Relaxed point defects in As49La4Os12Ir3 (R-3)

Each is one defect in a periodic cell, named by the atoms that it adds and removes. Nearby atoms may have rearranged, and its site needn't be the most stable one. Unless it was free, the lattice is the bulk crystal's, which may come from another functional.

One interstitial H atom (As49HIr3La4Os12), relaxed in r2SCAN with the lattice free:
69
Lattice="-6.0952 3.5036 9.927 -6.1002 -3.5049 -9.9295 0.0063 -0.043 29.8" pbc="T T T"
As -5.204 -1.602 -3.757
As -7.299 -1.781 -1.242
As -4.04 -1.306 0.267
As -10.024 0.19 1.377
As -7.013 -0.557 2.222
As -3.031 0.681 2.714
As -5.193 -1.612 3.697
As -9.171 -0.737 4.706
Ir -9.147 1.741 4.946
Ir -3.045 1.742 4.949
As -5.209 0.525 5.199
As -7.32 -1.77 6.183
As -2.112 -0.207 6.177
As -8.233 1.215 7.192
Os -6.089 -0.02 7.42
As -3.953 -1.245 7.679
La -6.061 -3.328 8.561
As -4.764 1.648 8.606
As -10.097 0.139 8.7
As -7.013 -0.587 9.654
As -2.981 0.659 10.193
As -5.178 -1.642 11.148
As -7.034 1.424 11.236
As -9.18 -0.736 12.147
Os -9.147 1.719 12.413
Os -3.036 1.723 12.425
As -5.174 0.487 12.646
As -7.326 -1.807 13.641
As -2.118 -0.21 13.637
La -6.093 3.459 13.673
As -8.233 1.226 14.629
Ir -6.099 -0.033 14.881
As -3.962 -1.288 15.135
La -6.105 -3.52 16.106
As -10.07 0.142 16.122
As -4.868 1.739 16.123
As -7.028 -0.547 17.119
Os -6.097 3.483 17.345
Os -3.066 -1.789 17.357
As -3.022 0.667 17.621
As -5.181 -1.475 18.534
As -7.015 1.581 18.626
As -9.219 -0.72 19.577
Os -9.147 1.723 19.844
Os -3.047 1.725 19.845
As -5.191 0.556 20.122
As -2.094 -0.207 21.05
La -6.11 3.441 21.132
As -7.427 -1.705 21.163
As -8.221 1.21 22.079
Os -6.107 -0.037 22.348
As -3.96 -1.271 22.576
As -10.072 0.15 23.589
As -4.888 1.724 23.564
As -6.986 -0.581 24.567
Os -6.096 3.477 24.814
As -3.025 0.676 25.051
As -7.001 1.554 26.083
As -9.151 -0.754 27.061
Os -3.058 1.713 27.272
As -5.171 0.472 27.499
As -2.252 -0.272 28.437
H -6.373 1.531 29.344
As -8.313 1.21 29.545
Os -6.098 -0.014 29.774
As -0.029 -0.048 29.775
As -4.835 1.72 31.056
Os -6.087 3.457 32.28
As -6.987 1.532 33.517
